Relaxed structures: Fm-3m CaF2(111) on R-3m Al4C3(0001)

3 cells of CaF2(111) on 4 of Al4C3(0001), with [11-2] along [1-210]; the film is strained by +0.2% and +0.2% in the plane and −0.2% along its normal. The learned potential PET-MAD placed the film on the substrate, for up to three pairs of terminations. DFT then relaxed up to 6 Å on each side of the interface, with the rest of the substrate held and the rest of the film rigid, and the same atoms of each slab alone.

The interface (48 Al, 36 C, 18 Ca and 36 F atoms), relaxed in r2SCAN+rVV10:
138
Lattice="6.6608 0 0 -3.3304 5.7685 0 0 0 56" pbc="T T F"
Al -0.002 1.918 6.725
Al 3.329 1.918 6.725
Al -1.667 4.802 6.725
Al 1.663 4.802 6.725
C 1.663 2.879 6.962
C 4.994 2.879 6.962
C -0.002 5.763 6.962
C 3.329 5.763 6.962
Al -1.663 2.881 8.903
Al 1.667 2.881 8.903
Al -3.329 5.765 8.903
Al 0.002 5.765 8.903
C 0 1.919 9.91
C 3.33 1.919 9.91
C -1.665 4.804 9.91
C 1.665 4.804 9.91
Al 1.667 0.957 10.891
Al 4.997 0.957 10.891
Al 0.001 3.841 10.891
Al 3.332 3.841 10.891
C 1.665 0.961 12.801
C 4.996 0.961 12.801
C 0 3.846 12.801
C 3.33 3.846 12.801
Al 0 1.923 13.138
Al 3.33 1.923 13.138
Al -1.665 4.807 13.138
Al 1.665 4.807 13.138
Al 1.665 0.961 14.956
Al 4.996 0.961 14.956
Al 0 3.846 14.956
Al 3.33 3.846 14.956
C 0 1.923 15.294
C 3.33 1.923 15.294
C -1.665 4.807 15.294
C 1.665 4.807 15.294
Al 0 1.923 17.206
Al 3.33 1.923 17.206
Al -1.665 4.807 17.206
Al 1.665 4.807 17.206
C 1.665 0.961 18.197
C 4.996 0.961 18.197
C 0 3.846 18.197
C 3.33 3.846 18.197
Al 0 0 19.188
Al 3.33 0 19.188
Al -1.665 2.884 19.188
Al 1.665 2.884 19.188
C 0 0 21.1
C 3.33 0 21.1
C -1.665 2.884 21.1
C 1.665 2.884 21.1
Al 1.665 0.961 21.437
Al 4.996 0.961 21.437
Al 0 3.846 21.437
Al 3.33 3.846 21.437
Al 0 0 23.256
Al 3.33 0 23.256
Al -1.665 2.884 23.256
Al 1.665 2.884 23.256
C 1.665 0.961 23.593
C 4.996 0.961 23.593
C 0 3.846 23.593
C 3.33 3.846 23.593
Al 1.662 0.952 25.513
Al 5.007 0.978 25.515
Al -0.001 3.85 25.502
Al 3.329 3.848 25.498
C 0.013 0.008 26.506
C -1.659 2.88 26.493
C 1.666 2.898 26.486
C -0.013 5.766 26.504
Al 0.036 1.974 27.543
Al 3.317 1.956 27.498
Al -1.685 4.746 27.499
Al 1.674 4.818 27.461
C 3.305 1.924 29.418
C 1.67 4.886 29.373
Al 3.293 0.002 29.491
C 0.064 1.96 29.495
C -1.684 4.739 29.453
Al 0.025 0.033 29.573
Al 4.995 2.798 29.791
Al 1.715 2.985 29.819
F 1.826 3.399 31.678
F 4.894 2.351 31.872
F 1.52 0.283 32.322
Ca 3.683 0.396 32.737
Ca 0.365 2.105 32.721
Ca 3.801 4.124 32.753
F 5.815 0.164 33.425
F -0.484 4.108 33.479
F 2.793 2.235 33.662
F 3.78 0.264 35.124
F 0.429 2.122 35.053
F 3.847 4.182 35.07
Ca 6 0.256 35.867
Ca 2.683 2.182 35.897
Ca -0.63 4.114 35.851
F 4.907 2.203 36.645
F 1.581 4.092 36.635
F 1.569 0.272 36.668
F 6.018 0.27 38.215
F 2.687 2.192 38.215
F -0.643 4.115 38.215
Ca 1.577 0.269 38.993
Ca 4.907 2.192 38.993
Ca 1.577 4.115 38.993
F 3.796 0.267 39.772
F 0.466 2.19 39.772
F 3.796 4.113 39.772
F 1.577 0.27 41.342
F 4.907 2.192 41.342
F 1.577 4.115 41.342
Ca 3.797 0.269 42.121
Ca 0.467 2.192 42.121
Ca 3.797 4.115 42.121
F 6.016 0.267 42.9
F 2.686 2.19 42.9
F -0.644 4.113 42.9
F 3.797 0.266 44.472
F 0.466 2.189 44.472
F 3.797 4.111 44.472
Ca 6.013 0.267 45.257
Ca 2.683 2.189 45.257
Ca -0.648 4.112 45.257
F 1.576 0.264 46.037
F 4.906 2.187 46.037
F 1.576 4.11 46.037
F 6.022 0.266 47.581
F 2.692 2.188 47.581
F -0.639 4.111 47.581
Ca 1.579 0.263 48.367
Ca 4.909 2.186 48.367
Ca 1.579 4.109 48.367
F 3.8 0.265 49.173
F 0.47 2.188 49.173
F 3.8 4.11 49.173

The strained slab of Fm-3m CaF2(111) alone (18 Ca and 36 F atoms), relaxed in r2SCAN+rVV10:
54
Lattice="6.6608 0 0 -3.3304 5.7685 0 0 0 30.24" pbc="T T F"
F 1.588 0.305 6.526
F 4.919 2.228 6.529
F 1.588 4.151 6.527
Ca 3.808 0.305 7.319
Ca 0.478 2.228 7.318
Ca 3.808 4.151 7.318
F 6.028 0.305 8.104
F 2.698 2.228 8.104
F -0.632 4.15 8.104
F 3.808 0.305 9.647
F 0.477 2.228 9.646
F 3.808 4.15 9.646
Ca 6.028 0.304 10.431
Ca 2.697 2.227 10.431
Ca -0.633 4.15 10.431
F 1.587 0.304 11.209
F 4.917 2.227 11.209
F 1.587 4.15 11.209
F 6.027 0.304 12.775
F 2.696 2.227 12.775
F -0.634 4.15 12.775
Ca 1.586 0.303 13.554
Ca 4.916 2.226 13.554
Ca 1.586 4.149 13.554
F 3.805 0.301 14.332
F 0.475 2.224 14.332
F 3.805 4.147 14.332
F 1.586 0.304 15.903
F 4.917 2.227 15.903
F 1.586 4.15 15.903
Ca 3.806 0.303 16.682
Ca 0.476 2.226 16.682
Ca 3.806 4.149 16.682
F 6.025 0.301 17.46
F 2.695 2.224 17.46
F -0.635 4.147 17.46
F 3.806 0.3 19.033
F 0.475 2.223 19.033
F 3.806 4.146 19.033
Ca 6.022 0.301 19.817
Ca 2.692 2.224 19.817
Ca -0.639 4.147 19.817
F 1.585 0.299 20.597
F 4.915 2.221 20.597
F 1.585 4.144 20.597
F 6.031 0.3 22.141
F 2.701 2.223 22.141
F -0.63 4.146 22.141
Ca 1.588 0.298 22.927
Ca 4.918 2.22 22.927
Ca 1.588 4.143 22.927
F 3.809 0.299 23.734
F 0.479 2.222 23.734
F 3.809 4.145 23.734
